Relaxed structures: P63mc BeO(0001)A on Pnma SnSe(100)

12 cells of BeO(0001)A on 4 of SnSe(100), with [01-10] along [001]; the film is strained by +2.0% and −1.1% in the plane and −0.1% along its normal. The learned potential PET-MAD placed the film on the substrate, for up to three pairs of terminations. DFT then relaxed up to 6 Å on each side of the interface, with the rest of the substrate held and the rest of the film rigid, and the same atoms of each slab alone.

The interface (108 Be, 108 O, 32 Se and 32 Sn atoms), relaxed in r2SCAN+rVV10:
280
Lattice="0 9.2161 0 -8.2244 -4.6081 0 0 0 56" pbc="T T F"
Sn -5.156 -0.482 7.339
Sn -1.044 -0.482 7.339
Sn -5.156 4.126 7.339
Sn -1.044 4.126 7.339
Se -7.212 -2.338 7.644
Se -7.212 2.27 7.644
Se -3.1 2.27 7.644
Se -3.1 6.878 7.644
Se -5.158 -0.033 10.041
Se -1.046 -0.033 10.041
Se -5.158 4.575 10.041
Se -1.046 4.575 10.041
Sn -7.215 -2.798 10.344
Sn -7.215 1.81 10.344
Sn -3.103 1.81 10.344
Sn -3.103 6.418 10.344
Sn -5.14 -1.739 13.103
Sn -5.14 2.869 13.103
Sn -1.028 2.869 13.103
Sn -1.028 7.477 13.103
Se -7.196 0.089 13.439
Se -3.084 0.089 13.439
Se -7.196 4.697 13.439
Se -3.084 4.697 13.439
Se -5.14 -2.216 15.828
Se -5.14 2.393 15.828
Se -1.028 2.393 15.828
Se -1.028 7.001 15.828
Sn -7.196 0.565 16.164
Sn -3.084 0.565 16.164
Sn -7.196 5.173 16.164
Sn -3.084 5.173 16.164
Sn -5.14 -0.565 18.846
Sn -1.028 -0.565 18.846
Sn -5.14 4.043 18.846
Sn -1.028 4.043 18.846
Se -7.196 -2.393 19.182
Se -7.196 2.215 19.182
Se -3.084 2.216 19.182
Se -3.084 6.824 19.182
Se -5.14 -0.089 21.571
Se -1.028 -0.089 21.571
Se -5.14 4.52 21.571
Se -1.028 4.519 21.571
Sn -7.196 -2.869 21.907
Sn -7.196 1.739 21.907
Sn -3.084 1.739 21.907
Sn -3.084 6.347 21.907
Sn -5.027 3.037 24.618
Sn -1.139 3.054 24.621
Sn -5.15 -1.831 24.692
Sn -1.032 7.359 24.696
Se -3.081 0.033 24.764
Se -7.188 0.149 24.873
Se -7.199 4.719 24.868
Se -3.083 4.887 24.998
Sn -3.084 0.254 27.381
Se -5.043 2.313 27.378
Se -1.102 2.312 27.38
Se -5.203 -1.889 27.464
Sn -7.411 4.937 27.543
Se -0.97 7.318 27.465
Sn -6.972 0.336 27.55
Sn -3.083 4.856 28.751
Be -4.552 2.466 29.941
Be -1.615 2.466 29.942
Be -4.497 -1.964 29.954
Be -1.671 7.251 29.951
Be -3.083 0.205 30.083
Be -5.901 4.814 30.119
Be -0.268 4.814 30.122
Be -7.224 -2.07 30.188
Be -7.169 2.539 30.191
O -3.084 6.462 30.225
O -3.083 1.812 30.307
O -4.521 4.057 30.26
O -1.648 4.057 30.26
O -5.82 -2.834 30.384
O -7.242 -0.573 30.427
O -4.389 -0.529 30.403
O -1.779 -0.53 30.403
O -5.849 1.824 30.414
O -0.319 1.824 30.415
O -7.151 4.035 30.428
O -0.348 6.382 30.385
Be -7.157 -0.524 32.014
Be -4.468 -0.509 31.98
Be -1.699 -0.51 31.98
Be -5.819 1.735 31.991
Be -0.349 1.736 31.991
Be -3.084 1.785 32.033
Be -7.236 4.085 32.014
Be -4.437 4.073 31.979
Be -1.732 4.072 31.98
Be -3.084 6.378 31.956
Be -5.805 -2.833 32.079
Be -0.363 6.384 32.079
O -4.44 -2.087 32.541
O -4.445 2.54 32.536
O -1.724 2.539 32.537
O -5.808 4.828 32.541
O -3.084 4.835 32.496
O -0.36 4.829 32.541
O -1.729 7.128 32.541
O -7.178 -2.091 32.564
O -5.821 0.221 32.575
O -3.084 0.25 32.555
O -0.347 0.221 32.575
O -7.214 2.517 32.563
Be -7.196 -2.069 34.191
Be -4.455 -2.069 34.191
Be -5.826 0.235 34.191
Be -3.084 0.235 34.191
Be -0.343 0.235 34.191
Be -7.196 2.539 34.191
Be -4.455 2.539 34.191
Be -1.713 2.539 34.191
Be -5.826 4.843 34.191
Be -3.084 4.843 34.191
Be -0.343 4.843 34.191
Be -1.713 7.147 34.191
O -5.825 -2.826 34.722
O -7.196 -0.522 34.722
O -4.455 -0.522 34.722
O -1.713 -0.522 34.722
O -5.825 1.782 34.722
O -3.084 1.782 34.722
O -0.343 1.782 34.722
O -7.196 4.086 34.722
O -4.455 4.086 34.722
O -1.713 4.086 34.722
O -3.084 6.39 34.722
O -0.343 6.39 34.722
Be -5.826 -2.836 36.373
Be -7.196 -0.532 36.373
Be -4.455 -0.532 36.373
Be -1.713 -0.532 36.373
Be -5.826 1.772 36.373
Be -3.084 1.772 36.373
Be -0.343 1.772 36.373
Be -7.196 4.076 36.373
Be -4.455 4.076 36.373
Be -1.713 4.076 36.373
Be -3.084 6.38 36.373
Be -0.343 6.38 36.373
O -7.196 -2.079 36.904
O -4.455 -2.079 36.904
O -5.825 0.225 36.904
O -3.084 0.225 36.904
O -0.343 0.225 36.904
O -7.196 2.529 36.904
O -4.455 2.529 36.904
O -1.713 2.529 36.904
O -5.825 4.833 36.904
O -3.084 4.833 36.904
O -0.343 4.833 36.904
O -1.713 7.137 36.904
Be -7.196 -2.069 38.555
Be -4.455 -2.069 38.555
Be -5.826 0.235 38.555
Be -3.084 0.235 38.555
Be -0.343 0.235 38.555
Be -7.196 2.539 38.555
Be -4.455 2.539 38.555
Be -1.713 2.539 38.555
Be -5.826 4.843 38.555
Be -3.084 4.843 38.555
Be -0.343 4.843 38.555
Be -1.713 7.147 38.555
O -5.825 -2.826 39.086
O -7.196 -0.522 39.086
O -4.455 -0.522 39.086
O -1.713 -0.522 39.086
O -5.825 1.782 39.086
O -3.084 1.782 39.086
O -0.343 1.782 39.086
O -7.196 4.086 39.086
O -4.455 4.086 39.086
O -1.713 4.086 39.086
O -3.084 6.39 39.086
O -0.343 6.39 39.086
Be -5.826 -2.836 40.737
Be -7.196 -0.532 40.737
Be -4.455 -0.532 40.737
Be -1.713 -0.532 40.737
Be -5.826 1.772 40.737
Be -3.084 1.772 40.737
Be -0.343 1.772 40.737
Be -7.196 4.076 40.737
Be -4.455 4.076 40.737
Be -1.713 4.076 40.737
Be -3.084 6.38 40.737
Be -0.343 6.38 40.737
O -7.196 -2.079 41.268
O -4.455 -2.079 41.268
O -5.825 0.225 41.268
O -3.084 0.225 41.268
O -0.343 0.225 41.268
O -7.196 2.529 41.268
O -4.455 2.529 41.268
O -1.713 2.529 41.268
O -5.825 4.833 41.268
O -3.084 4.833 41.268
O -0.343 4.833 41.268
O -1.713 7.137 41.268
Be -7.196 -2.069 42.919
Be -4.455 -2.069 42.919
Be -5.826 0.235 42.919
Be -3.084 0.235 42.919
Be -0.343 0.235 42.919
Be -7.196 2.539 42.919
Be -4.455 2.539 42.919
Be -1.713 2.539 42.919
Be -5.826 4.843 42.919
Be -3.084 4.843 42.919
Be -0.343 4.843 42.919
Be -1.713 7.147 42.919
O -5.825 -2.826 43.45
O -7.196 -0.522 43.45
O -4.455 -0.522 43.45
O -1.713 -0.522 43.45
O -5.825 1.782 43.45
O -3.084 1.782 43.45
O -0.343 1.782 43.45
O -7.196 4.086 43.45
O -4.455 4.086 43.45
O -1.713 4.086 43.45
O -3.084 6.39 43.45
O -0.343 6.39 43.45
Be -5.819 -2.833 45.073
Be -7.192 -0.528 45.111
Be -4.451 -0.526 45.095
Be -1.709 -0.528 45.111
Be -5.819 1.775 45.098
Be -3.078 1.775 45.073
Be -0.336 1.775 45.098
Be -7.193 4.082 45.095
Be -4.451 4.08 45.111
Be -1.71 4.082 45.095
Be -3.077 6.383 45.098
Be -0.336 6.383 45.073
O -7.194 -2.094 45.585
O -4.44 -2.073 45.628
O -3.099 0.233 45.583
O -7.181 2.536 45.628
O -4.452 2.514 45.585
O -1.698 2.535 45.628
O -5.841 4.841 45.583
O -0.358 4.841 45.583
O -1.711 7.122 45.585
O -5.795 0.242 45.723
O -0.312 0.242 45.723
O -3.054 4.851 45.723
Be -7.116 -2.115 47.216
Be -3.09 0.326 47.193
Be -4.374 2.493 47.216
Be -5.832 4.934 47.193
Be -0.349 4.934 47.193
Be -1.633 7.101 47.216
Be -4.531 -2.108 47.264
Be -7.272 2.5 47.264
Be -1.789 2.5 47.264
Be -5.825 0.254 47.438
Be -0.342 0.254 47.438
Be -3.084 4.862 47.438
O -7.28 -0.56 47.596
O -1.797 -0.56 47.596
O -4.539 4.048 47.596
O -5.823 -2.827 47.714
O -3.082 1.781 47.714
O -0.34 6.389 47.714
O -4.341 -0.571 47.972
O -5.818 1.871 47.962
O -0.335 1.871 47.962
O -7.082 4.037 47.972
O -1.599 4.037 47.972
O -3.076 6.479 47.962
Be -3.112 -1.312 48.675
Be -5.853 3.296 48.675
Be -0.371 3.296 48.675

The strained slab of P63mc BeO(0001)A alone (108 Be and 108 O atoms), relaxed in r2SCAN+rVV10:
216
Lattice="0 9.2161 0 -8.2244 -4.6081 0 0 0 32" pbc="T T F"
Be -7.239 -2.041 6.751
Be -4.413 -2.041 6.751
Be -3.084 0.204 6.756
Be -7.154 2.567 6.751
Be -4.498 2.567 6.751
Be -1.671 2.567 6.751
Be -5.826 4.812 6.756
Be -0.343 4.813 6.756
Be -1.757 7.175 6.751
O -5.826 -2.81 6.909
O -7.26 -0.538 6.947
O -4.392 -0.538 6.947
O -1.777 -0.538 6.948
O -5.826 1.846 6.944
O -3.084 1.798 6.909
O -0.343 1.846 6.944
O -7.134 4.07 6.947
O -4.518 4.07 6.947
O -1.651 4.07 6.947
O -0.343 6.406 6.909
O -3.085 6.454 6.944
Be -7.165 -0.499 8.544
Be -4.487 -0.499 8.545
Be -1.682 -0.499 8.545
Be -5.826 1.747 8.54
Be -0.343 1.747 8.54
Be -7.228 4.109 8.545
Be -4.424 4.109 8.545
Be -1.746 4.109 8.544
Be -3.085 6.355 8.54
Be -5.826 -2.818 8.653
Be -3.084 1.79 8.653
Be -0.343 6.397 8.653
O -7.189 -2.069 9.118
O -4.463 -2.069 9.118
O -5.826 0.237 9.134
O -3.084 0.248 9.122
O -0.343 0.237 9.134
O -7.205 2.539 9.118
O -4.447 2.539 9.118
O -1.722 2.539 9.118
O -3.084 4.845 9.134
O -5.826 4.856 9.122
O -0.343 4.856 9.122
O -1.706 7.147 9.118
Be -7.197 -2.054 10.762
Be -4.455 -2.054 10.762
Be -5.826 0.25 10.762
Be -3.084 0.25 10.762
Be -0.343 0.25 10.762
Be -7.197 2.554 10.762
Be -4.455 2.554 10.762
Be -1.714 2.554 10.762
Be -5.826 4.858 10.762
Be -3.084 4.858 10.762
Be -0.343 4.858 10.762
Be -1.714 7.162 10.762
O -5.826 -2.811 11.293
O -7.197 -0.507 11.293
O -4.455 -0.507 11.293
O -1.714 -0.507 11.293
O -5.826 1.797 11.293
O -3.084 1.797 11.293
O -0.343 1.797 11.293
O -7.197 4.101 11.293
O -4.455 4.101 11.293
O -1.714 4.101 11.293
O -3.084 6.405 11.293
O -0.343 6.405 11.293
Be -5.826 -2.821 12.944
Be -7.197 -0.517 12.944
Be -4.455 -0.517 12.944
Be -1.714 -0.517 12.944
Be -5.826 1.787 12.944
Be -3.084 1.787 12.944
Be -0.343 1.787 12.944
Be -7.197 4.091 12.944
Be -4.455 4.091 12.944
Be -1.714 4.091 12.944
Be -3.084 6.395 12.944
Be -0.343 6.395 12.944
O -7.197 -2.064 13.475
O -4.455 -2.064 13.475
O -5.826 0.24 13.475
O -3.084 0.24 13.475
O -0.343 0.24 13.475
O -7.197 2.544 13.475
O -4.455 2.544 13.475
O -1.714 2.544 13.475
O -5.826 4.848 13.475
O -3.084 4.848 13.475
O -0.343 4.848 13.475
O -1.714 7.152 13.475
Be -7.197 -2.054 15.126
Be -4.455 -2.054 15.126
Be -5.826 0.25 15.126
Be -3.084 0.25 15.126
Be -0.343 0.25 15.126
Be -7.197 2.554 15.126
Be -4.455 2.554 15.126
Be -1.714 2.554 15.126
Be -5.826 4.858 15.126
Be -3.084 4.858 15.126
Be -0.343 4.858 15.126
Be -1.714 7.162 15.126
O -5.826 -2.811 15.657
O -7.197 -0.507 15.657
O -4.455 -0.507 15.657
O -1.714 -0.507 15.657
O -5.826 1.797 15.657
O -3.084 1.797 15.657
O -0.343 1.797 15.657
O -7.197 4.101 15.657
O -4.455 4.101 15.657
O -1.714 4.101 15.657
O -3.084 6.405 15.657
O -0.343 6.405 15.657
Be -5.826 -2.821 17.308
Be -7.197 -0.517 17.308
Be -4.455 -0.517 17.308
Be -1.714 -0.517 17.308
Be -5.826 1.787 17.308
Be -3.084 1.787 17.308
Be -0.343 1.787 17.308
Be -7.197 4.091 17.308
Be -4.455 4.091 17.308
Be -1.714 4.091 17.308
Be -3.084 6.395 17.308
Be -0.343 6.395 17.308
O -7.197 -2.064 17.839
O -4.455 -2.064 17.839
O -5.826 0.24 17.839
O -3.084 0.24 17.839
O -0.343 0.24 17.839
O -7.197 2.544 17.839
O -4.455 2.544 17.839
O -1.714 2.544 17.839
O -5.826 4.848 17.839
O -3.084 4.848 17.839
O -0.343 4.848 17.839
O -1.714 7.152 17.839
Be -7.197 -2.054 19.49
Be -4.455 -2.054 19.49
Be -5.826 0.25 19.49
Be -3.084 0.25 19.49
Be -0.343 0.25 19.49
Be -7.197 2.554 19.49
Be -4.455 2.554 19.49
Be -1.714 2.554 19.49
Be -5.826 4.858 19.49
Be -3.084 4.858 19.49
Be -0.343 4.858 19.49
Be -1.714 7.162 19.49
O -5.826 -2.811 20.021
O -7.197 -0.507 20.021
O -4.455 -0.507 20.021
O -1.714 -0.507 20.021
O -5.826 1.797 20.021
O -3.084 1.797 20.021
O -0.343 1.797 20.021
O -7.197 4.101 20.021
O -4.455 4.101 20.021
O -1.714 4.101 20.021
O -3.084 6.405 20.021
O -0.343 6.405 20.021
Be -5.82 -2.818 21.644
Be -3.078 1.79 21.644
Be -0.337 6.398 21.644
Be -7.193 -0.513 21.682
Be -4.452 -0.511 21.665
Be -1.71 -0.513 21.682
Be -5.819 1.79 21.669
Be -0.336 1.79 21.669
Be -7.193 4.097 21.665
Be -4.451 4.095 21.682
Be -1.71 4.097 21.665
Be -3.078 6.398 21.669
O -7.194 -2.079 22.156
O -4.44 -2.058 22.199
O -3.1 0.248 22.154
O -4.453 2.529 22.156
O -7.182 2.55 22.199
O -1.699 2.55 22.199
O -5.841 4.856 22.154
O -0.358 4.856 22.154
O -1.711 7.137 22.156
O -5.795 0.257 22.294
O -0.312 0.257 22.294
O -3.054 4.865 22.294
Be -7.116 -2.1 23.786
Be -4.531 -2.094 23.835
Be -3.091 0.341 23.764
Be -7.273 2.514 23.835
Be -4.375 2.508 23.786
Be -1.79 2.515 23.835
Be -5.832 4.949 23.764
Be -0.349 4.949 23.764
Be -1.633 7.116 23.786
Be -5.826 0.269 24.009
Be -0.343 0.269 24.009
Be -3.084 4.877 24.009
O -7.281 -0.546 24.167
O -1.798 -0.546 24.167
O -4.539 4.062 24.167
O -5.823 -2.813 24.285
O -3.082 1.796 24.285
O -0.341 6.404 24.285
O -4.341 -0.556 24.543
O -5.818 1.886 24.532
O -0.335 1.886 24.532
O -7.083 4.052 24.543
O -1.6 4.052 24.543
O -3.077 6.494 24.532
Be -3.112 -1.297 25.245
Be -5.854 3.311 25.245
Be -0.371 3.311 25.245

The interface (108 Be, 108 O, 32 Se and 32 Sn atoms), relaxed in r2SCAN+rVV10:
280
Lattice="0 9.2161 0 -8.2244 -4.6081 0 0 0 56" pbc="T T F"
Sn -5.156 -0.482 7.186
Sn -1.044 -0.482 7.186
Sn -5.156 4.126 7.186
Sn -1.044 4.126 7.186
Se -7.212 -2.338 7.492
Se -7.212 2.27 7.492
Se -3.1 2.27 7.492
Se -3.1 6.878 7.492
Se -5.158 -0.033 9.889
Se -1.046 -0.033 9.889
Se -5.158 4.575 9.889
Se -1.046 4.575 9.889
Sn -7.215 -2.798 10.191
Sn -7.215 1.81 10.191
Sn -3.103 1.81 10.191
Sn -3.103 6.418 10.191
Sn -5.14 -1.739 12.95
Sn -5.14 2.869 12.95
Sn -1.028 2.869 12.95
Sn -1.028 7.477 12.95
Se -7.196 0.089 13.286
Se -3.084 0.089 13.286
Se -7.196 4.697 13.286
Se -3.084 4.697 13.286
Se -5.14 -2.216 15.675
Se -5.14 2.393 15.675
Se -1.028 2.393 15.675
Se -1.028 7.001 15.675
Sn -7.196 0.565 16.011
Sn -3.084 0.565 16.011
Sn -7.196 5.173 16.011
Sn -3.084 5.173 16.011
Sn -5.14 -0.565 18.694
Sn -1.028 -0.565 18.694
Sn -5.14 4.043 18.694
Sn -1.028 4.043 18.694
Se -7.196 -2.393 19.029
Se -7.196 2.215 19.029
Se -3.084 2.216 19.029
Se -3.084 6.824 19.029
Se -5.14 -0.089 21.418
Se -1.028 -0.089 21.418
Se -5.14 4.52 21.418
Se -1.028 4.519 21.418
Sn -7.196 -2.869 21.754
Sn -7.196 1.739 21.754
Sn -3.084 1.739 21.754
Sn -3.084 6.347 21.754
Sn -1.028 2.985 24.477
Se -7.169 0.163 24.567
Sn -5.133 3.019 24.55
Se -7.155 4.833 24.618
Se -3.067 4.821 24.607
Sn -0.983 7.595 24.6
Sn -5.124 -1.688 24.802
Se -3.07 0.209 25.096
Se -0.941 7.061 27.32
Sn -7.158 0.517 27.401
Se -1.012 2.635 27.374
Sn -7.247 -3.971 27.539
Sn -2.976 5.142 27.455
Se -5.128 -2.101 27.642
Se -5.125 2.539 27.598
Sn -3.04 0.784 27.71
O -7.644 0.649 29.729
O -2.273 5.287 29.739
O -7.585 -3.779 29.794
Be -0.845 5.69 30.29
Be -6.695 1.471 30.732
Be -6.42 -3.047 30.825
Be -0.515 1.556 30.777
Be -3.261 6.088 30.823
Be -7.608 4.14 30.897
Be -2.188 4.077 30.9
Be -7.627 -0.51 30.952
Be -3.488 1.685 31.075
O -4.9 -2.247 31.25
Be -4.885 -0.698 31.153
Be -2.141 -0.658 31.21
O -2.111 2.427 31.214
Be -4.896 3.931 31.288
O -7.599 -2.082 31.445
O -3.523 0.12 31.387
O -4.829 2.403 31.385
O -7.563 2.586 31.365
O -6.188 0.105 31.508
O -0.835 0.13 31.517
O -2.222 7.08 31.472
O -0.803 4.648 31.561
O -6.19 4.727 31.552
O -3.567 4.667 31.576
Be -4.876 -2.237 33.03
Be -7.637 2.473 32.988
Be -2.096 2.454 33.037
Be -7.613 -2.129 33.08
Be -6.25 0.143 33.128
Be -3.507 0.121 33.144
Be -0.767 0.147 33.134
Be -4.905 2.393 33.076
Be -0.771 4.757 33.123
Be -2.132 7.012 33.072
Be -6.263 4.743 33.157
Be -3.509 4.722 33.17
O -6.247 -2.917 33.626
O -4.863 -0.653 33.599
O -2.15 -0.622 33.637
O -6.255 1.682 33.621
O -3.492 1.674 33.583
O -0.764 1.703 33.614
O -7.633 3.997 33.646
O -3.52 6.274 33.636
O -0.763 6.303 33.625
O -7.608 -0.611 33.658
O -4.891 3.949 33.654
O -2.141 3.963 33.65
Be -6.25 -2.941 35.277
Be -7.621 -0.637 35.277
Be -4.879 -0.637 35.277
Be -2.138 -0.637 35.277
Be -6.25 1.667 35.277
Be -3.508 1.667 35.277
Be -0.767 1.667 35.277
Be -7.621 3.971 35.277
Be -4.879 3.971 35.277
Be -2.138 3.971 35.277
Be -3.508 6.275 35.277
Be -0.767 6.275 35.277
O -7.62 -2.184 35.808
O -4.879 -2.184 35.808
O -6.25 0.12 35.808
O -3.508 0.12 35.808
O -0.767 0.12 35.808
O -7.62 2.424 35.808
O -4.879 2.424 35.808
O -2.138 2.424 35.808
O -6.25 4.728 35.808
O -3.508 4.728 35.808
O -0.767 4.728 35.808
O -2.138 7.032 35.808
Be -7.621 -2.174 37.459
Be -4.879 -2.174 37.459
Be -6.25 0.13 37.459
Be -3.508 0.13 37.459
Be -0.767 0.13 37.459
Be -7.621 2.434 37.459
Be -4.879 2.434 37.459
Be -2.138 2.434 37.459
Be -6.25 4.738 37.459
Be -3.508 4.738 37.459
Be -0.767 4.738 37.459
Be -2.138 7.042 37.459
O -6.25 -2.931 37.99
O -7.62 -0.627 37.99
O -4.879 -0.627 37.99
O -2.138 -0.627 37.99
O -6.25 1.677 37.99
O -3.508 1.677 37.99
O -0.767 1.677 37.99
O -7.62 3.981 37.99
O -4.879 3.981 37.99
O -2.138 3.981 37.99
O -3.508 6.285 37.99
O -0.767 6.285 37.99
Be -6.25 -2.941 39.641
Be -7.621 -0.637 39.641
Be -4.879 -0.637 39.641
Be -2.138 -0.637 39.641
Be -6.25 1.667 39.641
Be -3.508 1.667 39.641
Be -0.767 1.667 39.641
Be -7.621 3.971 39.641
Be -4.879 3.971 39.641
Be -2.138 3.971 39.641
Be -3.508 6.275 39.641
Be -0.767 6.275 39.641
O -7.62 -2.184 40.172
O -4.879 -2.184 40.172
O -6.25 0.12 40.172
O -3.508 0.12 40.172
O -0.767 0.12 40.172
O -7.62 2.424 40.172
O -4.879 2.424 40.172
O -2.138 2.424 40.172
O -6.25 4.728 40.172
O -3.508 4.728 40.172
O -0.767 4.728 40.172
O -2.138 7.032 40.172
Be -7.621 -2.174 41.823
Be -4.879 -2.174 41.823
Be -6.25 0.13 41.823
Be -3.508 0.13 41.823
Be -0.767 0.13 41.823
Be -7.621 2.434 41.823
Be -4.879 2.434 41.823
Be -2.138 2.434 41.823
Be -6.25 4.738 41.823
Be -3.508 4.738 41.823
Be -0.767 4.738 41.823
Be -2.138 7.042 41.823
O -6.25 -2.931 42.354
O -7.62 -0.627 42.354
O -4.879 -0.627 42.354
O -2.138 -0.627 42.354
O -6.25 1.677 42.354
O -3.508 1.677 42.354
O -0.767 1.677 42.354
O -7.62 3.981 42.354
O -4.879 3.981 42.354
O -2.138 3.981 42.354
O -3.508 6.285 42.354
O -0.767 6.285 42.354
Be -6.25 -2.941 44.005
Be -7.621 -0.637 44.005
Be -4.879 -0.637 44.005
Be -2.138 -0.637 44.005
Be -6.25 1.667 44.005
Be -3.508 1.667 44.005
Be -0.767 1.667 44.005
Be -7.621 3.971 44.005
Be -4.879 3.971 44.005
Be -2.138 3.971 44.005
Be -3.508 6.275 44.005
Be -0.767 6.275 44.005
O -7.62 -2.184 44.536
O -4.879 -2.184 44.536
O -6.25 0.12 44.536
O -3.508 0.12 44.536
O -0.767 0.12 44.536
O -7.62 2.424 44.536
O -4.879 2.424 44.536
O -2.138 2.424 44.536
O -6.25 4.728 44.536
O -3.508 4.728 44.536
O -0.767 4.728 44.536
O -2.138 7.032 44.536
Be -7.591 -2.191 46.171
Be -4.909 -2.191 46.171
Be -6.25 0.128 46.173
Be -0.767 0.128 46.173
Be -3.509 0.163 46.168
Be -7.65 2.417 46.171
Be -4.85 2.417 46.171
Be -2.167 2.417 46.171
Be -3.509 4.736 46.173
Be -6.25 4.771 46.168
Be -0.767 4.771 46.168
Be -2.109 7.025 46.171
O -6.25 -2.928 46.674
O -7.606 -0.619 46.725
O -4.895 -0.619 46.724
O -2.123 -0.619 46.725
O -6.25 1.66 46.724
O -3.509 1.68 46.674
O -0.767 1.66 46.724
O -7.636 3.989 46.724
O -4.864 3.989 46.725
O -2.153 3.989 46.724
O -3.508 6.269 46.724
O -0.767 6.288 46.674
Be -7.874 -0.777 48.299
Be -4.624 -0.778 48.296
Be -2.391 -0.777 48.299
Be -6.25 1.929 48.309
Be -0.767 1.929 48.309
Be -7.365 3.83 48.296
Be -5.133 3.831 48.299
Be -1.883 3.83 48.296
Be -3.508 6.537 48.309
Be -6.249 -2.941 48.414
Be -3.508 1.668 48.414
Be -0.766 6.276 48.414
O -7.624 -2.194 48.814
O -4.874 -2.193 48.815
O -3.508 0.12 48.815
O -7.615 2.415 48.815
O -4.883 2.414 48.814
O -2.132 2.415 48.815
O -6.25 4.728 48.815
O -0.767 4.728 48.815
O -2.141 7.022 48.814
